Relaxed structures: Pm-3m HoHg(111) on C2/c CaGa4O7(20-1)

3 cells of HoHg(111) on 1 of CaGa4O7(20-1), with [1-21] along [112]; the film is strained by +1.7% and −4.0% in the plane and +1.1% along its normal. The learned potential PET-MAD placed the film on the substrate, for up to three pairs of terminations. DFT then relaxed up to 6 Å on each side of the interface, with the rest of the substrate held and the rest of the film rigid, and the same atoms of each slab alone.

The interface (8 Ca, 32 Ga, 18 Hg, 18 Ho and 56 O atoms), relaxed in r2SCAN+rVV10:
132
Lattice="8.7373 0 0 3.9803 7.7781 0 0 0 46.08" pbc="T T F"
O 6.101 6.175 6.794
Ga 5.01 7.259 7.723
Ga 7.327 5.466 7.818
O 1.759 1.065 8.121
O 3.518 6.624 8.377
O 8.73 6.382 8.48
Ca 4.213 1.067 8.634
O 7.612 4.022 8.846
O 4.654 3.27 9.143
O 6.398 1.181 9.209
Ga 6.324 2.954 9.712
Ga 11.44 7.605 9.662
Ga 1.407 1.774 9.811
Ga 9.122 5.041 9.77
O 10.174 3.579 10.015
O 3.013 1.187 10.512
O 8.843 0.708 10.66
Ca 3.535 4.3 10.734
O 10.704 6.246 10.711
O 8.194 5.685 11.272
O 6.593 3.268 11.508
O 5.104 5.804 11.674
Ga 6.691 4.994 12.116
Ga 4.606 7.477 12.145
Ga 3.527 1.27 12.234
Ga 9.568 6.567 12.162
O 5.104 0.454 12.63
O 3.704 3.01 12.779
O 2.007 0.548 13.063
Ca 6.734 1.923 13.328
O 11.938 7.701 13.328
O 10.111 5.505 13.592
O 7.184 5.096 13.876
O 8.788 2.699 14.069
Ga 1.27 1.45 14.526
Ga 8.817 4.474 14.485
Ga 11.509 6.366 14.515
Ga 3.963 3.342 14.555
O 3.992 5.117 14.972
O 5.595 2.72 15.165
O 2.668 2.311 15.448
O 0.842 0.115 15.713
Ca 6.045 5.893 15.713
O 10.772 7.268 15.978
O 9.075 4.848 16.261
O 7.672 7.367 16.455
Ga 8.195 0.341 16.901
Ga 3.135 1.245 16.911
Ga 6.046 2.779 16.941
Ga 9.265 6.585 16.871
O 7.639 1.997 17.357
O 6.236 4.516 17.551
O 4.538 2.096 17.834
O 1.751 1.471 18.099
Ca 9.265 3.471 18.099
O 3.905 7.053 18.364
O 9.715 6.644 18.647
O 2.582 4.247 18.84
Ga 1.322 0.136 19.286
Ga 3.802 2.998 19.297
Ga 6.494 4.89 19.327
Ga 11.348 6.022 19.257
O 6.523 6.665 19.743
O 8.127 4.268 19.936
O 5.199 3.859 20.22
O 3.373 1.663 20.485
Ca 8.576 7.441 20.485
O 0.57 1.095 20.694
O 11.638 6.375 21.006
O 6.218 1.13 21.232
Ga 7.821 0.348 21.542
Ga 1.966 1.91 21.645
Ga 5.731 2.814 21.677
Ga 8.585 4.359 21.735
O 10.193 3.57 22.18
O 8.718 6.117 22.323
O 7.138 3.564 22.649
O 4.324 2.985 22.827
Ca 3.208 5.065 22.86
O 2.397 0.754 23.095
O 8.325 0.189 23.271
O 5.321 5.593 23.797
Ga 3.74 1.711 23.961
Ga 5.171 7.398 23.989
Ga 9 6.433 24.12
Ga 6.561 4.328 24.299
O 10.703 5.897 24.656
O 4.855 0.44 24.759
O 8.124 5.049 24.985
Ca 7.282 0.811 25.142
O 2.99 2.67 25.35
O 6.04 2.971 25.486
O 4.686 7.636 25.758
Ho 10.154 4.174 25.885
O 8.713 2.559 26.095
Ho 4.446 1.903 26.778
Ga 7.215 3.354 27.145
Ga 1.034 1.358 27.164
Ho 4.411 6.286 27.427
Hg 7.287 5.999 28.45
Hg 7.254 0.895 28.533
Hg 2.982 3.757 28.645
Ho 10.113 6.15 29.527
Ho 2.061 0.815 29.673
Ho 5.941 3.509 29.701
Hg 8.999 3.393 30.426
Hg 4.415 6.067 30.71
Hg 4.839 0.885 30.84
Ho 7.704 0.873 31.768
Ho 3.064 3.489 31.828
Ho 7.391 5.974 31.815
Hg 1.804 0.841 32.809
Hg 6.043 3.433 32.809
Hg 10.283 6.026 32.809
Ho 4.717 0.841 33.877
Ho 8.956 3.433 33.877
Ho 4.458 6.026 33.877
Hg 7.641 0.82 34.971
Hg 3.143 3.413 34.971
Hg 7.383 6.006 34.971
Ho 1.825 0.8 36.046
Ho 6.064 3.392 36.046
Ho 10.303 5.985 36.046
Hg 4.755 0.774 37.206
Hg 8.994 3.366 37.206
Hg 4.496 5.959 37.206
Ho 7.676 0.761 38.223
Ho 3.178 3.354 38.223
Ho 7.417 5.947 38.223
Hg 1.893 0.691 39.114
Hg 6.132 3.284 39.114
Hg 10.371 5.876 39.114

The slab of C2/c CaGa4O7(20-1) alone (8 Ca, 32 Ga and 56 O atoms), relaxed in r2SCAN+rVV10:
96
Lattice="8.7373 0 0 3.9803 7.7781 0 0 0 33.6" pbc="T T F"
O 6.101 6.175 6.688
Ga 5.01 7.259 7.617
Ga 7.327 5.466 7.712
O 1.759 1.065 8.015
O 3.518 6.624 8.27
O 8.73 6.382 8.373
Ca 4.213 1.067 8.528
O 7.612 4.022 8.74
O 4.654 3.27 9.036
O 6.398 1.181 9.103
Ga 6.324 2.954 9.606
Ga 11.44 7.605 9.555
Ga 1.407 1.774 9.705
Ga 9.122 5.041 9.663
O 10.174 3.579 9.909
O 3.013 1.187 10.406
O 8.843 0.708 10.554
Ca 3.535 4.3 10.627
O 10.704 6.246 10.605
O 8.194 5.685 11.166
O 6.593 3.268 11.402
O 5.104 5.804 11.568
Ga 6.691 4.994 12.01
Ga 4.606 7.477 12.039
Ga 3.527 1.27 12.128
Ga 9.568 6.567 12.056
O 5.104 0.454 12.524
O 3.704 3.01 12.672
O 2.007 0.548 12.957
Ca 6.734 1.923 13.221
O 11.938 7.701 13.221
O 10.111 5.505 13.486
O 7.184 5.096 13.769
O 8.788 2.699 13.963
Ga 1.27 1.45 14.42
Ga 3.963 3.342 14.449
Ga 8.817 4.474 14.379
Ga 11.509 6.366 14.409
O 3.992 5.117 14.865
O 5.595 2.72 15.059
O 2.668 2.311 15.342
O 0.842 0.115 15.607
Ca 6.045 5.893 15.607
O 10.772 7.268 15.872
O 9.075 4.848 16.155
O 7.672 7.367 16.348
Ga 8.195 0.341 16.794
Ga 3.135 1.245 16.805
Ga 6.046 2.779 16.835
Ga 9.265 6.585 16.765
O 7.639 1.997 17.251
O 6.236 4.516 17.444
O 4.538 2.096 17.728
O 1.751 1.471 17.993
Ca 9.265 3.471 17.993
O 3.905 7.053 18.257
O 9.715 6.644 18.541
O 2.582 4.247 18.734
Ga 1.322 0.136 19.18
Ga 3.802 2.998 19.191
Ga 6.494 4.89 19.221
Ga 11.348 6.022 19.15
O 6.523 6.665 19.637
O 8.127 4.268 19.83
O 5.199 3.859 20.114
O 3.373 1.663 20.378
Ca 8.576 7.441 20.378
O 0.575 1.069 20.596
O 11.613 6.364 20.923
O 6.218 1.135 21.068
Ga 7.806 0.335 21.447
Ga 1.958 1.892 21.546
Ga 5.742 2.798 21.539
Ga 8.618 4.368 21.59
O 10.207 3.562 22.04
O 8.717 6.097 22.191
O 7.119 3.67 22.433
Ca 3.038 5.078 22.933
O 2.483 0.888 23.035
O 4.604 3.128 22.991
O 8.323 0.421 23.171
O 5.135 5.791 23.669
Ga 6.177 4.321 23.922
Ga 5.162 7.592 23.874
Ga 3.87 1.763 24.031
Ga 8.99 6.414 23.985
O 4.933 0.408 24.487
O 10.668 6.099 24.542
O 7.697 5.34 24.848
Ca 7.118 0.512 25.057
O 6.57 2.98 25.218
O 3.067 2.723 25.342
O 0.831 0.525 25.564
Ga 7.982 3.89 25.865
Ga 1.561 2.105 25.965
O 9.207 3.19 26.894

The strained slab of Pm-3m HoHg(111) alone (18 Hg and 18 Ho atoms), relaxed in r2SCAN+rVV10:
36
Lattice="8.7373 0 0 3.9803 7.7781 0 0 0 25.6" pbc="T T F"
Ho 4.669 0.905 7.212
Ho 8.909 3.497 7.212
Ho 4.411 6.09 7.212
Hg 7.599 0.877 7.967
Hg 3.101 3.47 7.967
Hg 7.34 6.062 7.967
Ho 1.775 0.875 9.144
Ho 6.014 3.468 9.144
Ho 10.253 6.061 9.144
Hg 4.711 0.837 10.282
Hg 8.951 3.43 10.282
Hg 4.452 6.023 10.282
Ho 7.636 0.818 11.306
Ho 3.138 3.41 11.306
Ho 7.377 6.003 11.306
Hg 1.818 0.807 12.335
Hg 6.058 3.4 12.335
Hg 10.297 5.992 12.335
Ho 4.731 0.807 13.404
Ho 8.97 3.4 13.404
Ho 4.472 5.992 13.404
Hg 7.656 0.786 14.498
Hg 3.158 3.379 14.498
Hg 7.397 5.972 14.498
Ho 1.839 0.766 15.573
Ho 6.078 3.358 15.573
Ho 10.317 5.951 15.573
Hg 4.769 0.74 16.732
Hg 9.008 3.333 16.732
Hg 4.51 5.925 16.732
Ho 7.69 0.728 17.75
Ho 3.192 3.32 17.75
Ho 7.431 5.913 17.75
Hg 1.907 0.657 18.641
Hg 6.146 3.25 18.641
Hg 10.385 5.843 18.641

The interface (8 Ca, 32 Ga, 18 Hg, 18 Ho and 56 O atoms), relaxed in r2SCAN+rVV10:
132
Lattice="8.7373 0 0 3.9803 7.7781 0 0 0 46.08" pbc="T T F"
O 6.101 6.175 6.624
Ga 7.327 5.466 7.648
Ga 5.01 7.259 7.554
O 1.759 1.065 7.952
O 3.518 6.624 8.207
O 8.73 6.382 8.31
Ca 4.213 1.067 8.464
O 7.612 4.022 8.677
O 6.398 1.181 9.04
O 4.654 3.27 8.973
Ga 6.324 2.954 9.543
Ga 11.44 7.605 9.492
Ga 1.407 1.774 9.642
Ga 9.122 5.041 9.6
O 10.174 3.579 9.845
O 3.013 1.187 10.343
O 8.843 0.708 10.491
O 10.704 6.246 10.542
Ca 3.535 4.3 10.564
O 8.194 5.685 11.102
O 6.593 3.268 11.339
O 5.104 5.804 11.505
Ga 6.691 4.994 11.946
Ga 9.568 6.567 11.992
Ga 4.606 7.477 11.975
Ga 3.527 1.27 12.064
O 5.104 0.454 12.46
O 3.704 3.01 12.609
O 2.007 0.548 12.893
Ca 6.734 1.923 13.158
O 11.938 7.701 13.158
O 10.111 5.505 13.423
O 7.184 5.096 13.706
O 8.788 2.699 13.899
Ga 8.817 4.474 14.316
Ga 11.509 6.366 14.345
Ga 1.27 1.45 14.356
Ga 3.963 3.342 14.386
O 3.992 5.117 14.802
O 5.595 2.72 14.995
O 2.668 2.311 15.279
O 0.842 0.115 15.544
Ca 6.045 5.893 15.544
O 10.772 7.268 15.808
O 9.075 4.848 16.092
O 7.672 7.367 16.285
Ga 8.195 0.341 16.731
Ga 3.135 1.245 16.742
Ga 9.265 6.585 16.701
Ga 6.046 2.779 16.771
O 7.639 1.997 17.188
O 6.236 4.516 17.381
O 4.538 2.096 17.665
O 1.751 1.471 17.929
Ca 9.265 3.471 17.929
O 3.905 7.053 18.194
O 9.715 6.644 18.477
O 2.582 4.247 18.671
Ga 1.322 0.136 19.117
Ga 3.802 2.998 19.128
Ga 11.348 6.022 19.087
Ga 6.494 4.89 19.157
O 6.523 6.665 19.573
O 8.127 4.268 19.767
O 5.199 3.859 20.05
O 3.373 1.663 20.315
Ca 8.576 7.441 20.315
O 0.572 1.05 20.542
O 11.627 6.389 20.85
O 6.219 1.172 21.005
Ga 7.796 0.353 21.398
Ga 1.957 1.878 21.475
Ga 5.664 2.813 21.498
Ga 8.574 4.326 21.554
O 10.176 3.534 21.92
O 8.954 6.05 22.106
O 7.028 3.703 22.441
O 4.385 3.168 22.78
Ca 2.861 5.114 22.806
O 2.406 0.876 23.001
O 8.241 0.431 23.156
O 4.898 5.879 23.476
Ga 3.837 1.764 23.836
Ga 6.147 4.642 23.816
Ga 8.969 6.549 23.879
Ga 5.071 7.63 23.897
O 5.168 0.581 24.071
O 7.493 5.709 24.577
Ca 7.154 1.486 24.753
O 10.475 5.94 24.792
O 8.801 3.062 24.907
O 3.267 2.589 25.357
O 6.083 3.591 25.386
O 1.104 0.424 25.673
Ga 1.447 2.377 25.898
Ga 7.939 4.376 25.938
Ho 10.42 5.929 26.873
Ho 4.636 3.175 26.954
Ho 0.99 0.065 27.828
Hg 6.647 1.004 27.826
Hg 7.402 5.734 28.064
Hg 1.735 3.151 28.247
Hg 3.637 5.348 29.299
Hg 3.896 0.589 29.455
Hg 7.991 2.869 29.825
Ho 6.794 0.083 30.654
Ho 6.384 5.442 30.764
Ho 2.354 2.775 30.95
Hg 5.306 2.708 31.77
Hg 0.923 0.21 31.887
Hg 9.367 5.365 31.858
Ho 3.893 0.14 32.893
Ho 8.133 2.733 32.893
Ho 3.634 5.325 32.893
Hg 6.806 0.14 33.962
Hg 2.308 2.733 33.962
Hg 6.547 5.325 33.962
Ho 0.997 0.108 35.029
Ho 5.236 2.701 35.029
Ho 9.475 5.294 35.029
Hg 3.919 0.093 36.203
Hg 8.158 2.685 36.203
Hg 3.66 5.278 36.203
Ho 6.85 0.055 37.269
Ho 2.352 2.647 37.269
Ho 6.591 5.24 37.269
Hg 1.033 0.048 38.57
Hg 5.272 2.641 38.57
Hg 9.512 5.234 38.57
Ho 3.964 0.015 39.345
Ho 8.204 2.608 39.345
Ho 3.705 5.201 39.345

The strained slab of Pm-3m HoHg(111) alone (18 Hg and 18 Ho atoms), relaxed in r2SCAN+rVV10:
36
Lattice="8.7373 0 0 3.9803 7.7781 0 0 0 25.6" pbc="T T F"
Hg 6.699 0.256 7.096
Hg 2.215 2.864 7.096
Hg 6.434 5.458 7.096
Ho 0.907 0.229 7.961
Ho 5.164 2.802 7.96
Ho 9.377 5.388 7.961
Hg 3.819 0.218 8.926
Hg 3.559 5.406 8.914
Hg 8.061 2.806 8.953
Ho 6.745 0.181 10.071
Ho 2.262 2.79 10.071
Ho 6.48 5.385 10.071
Hg 0.932 0.182 11.174
Hg 5.176 2.77 11.176
Hg 9.408 5.36 11.175
Ho 3.863 0.149 12.196
Ho 8.102 2.742 12.196
Ho 3.604 5.335 12.196
Hg 6.776 0.149 13.264
Hg 2.277 2.742 13.264
Hg 6.517 5.335 13.264
Ho 0.967 0.118 14.332
Ho 5.206 2.71 14.332
Ho 9.445 5.303 14.332
Hg 3.889 0.102 15.505
Hg 8.128 2.695 15.505
Hg 3.63 5.288 15.505
Ho 6.82 0.064 16.571
Ho 2.322 2.657 16.571
Ho 6.561 5.25 16.571
Hg 1.003 0.058 17.872
Hg 5.242 2.65 17.872
Hg 9.482 5.243 17.872
Ho 3.934 0.025 18.648
Ho 8.174 2.618 18.648
Ho 3.675 5.21 18.648
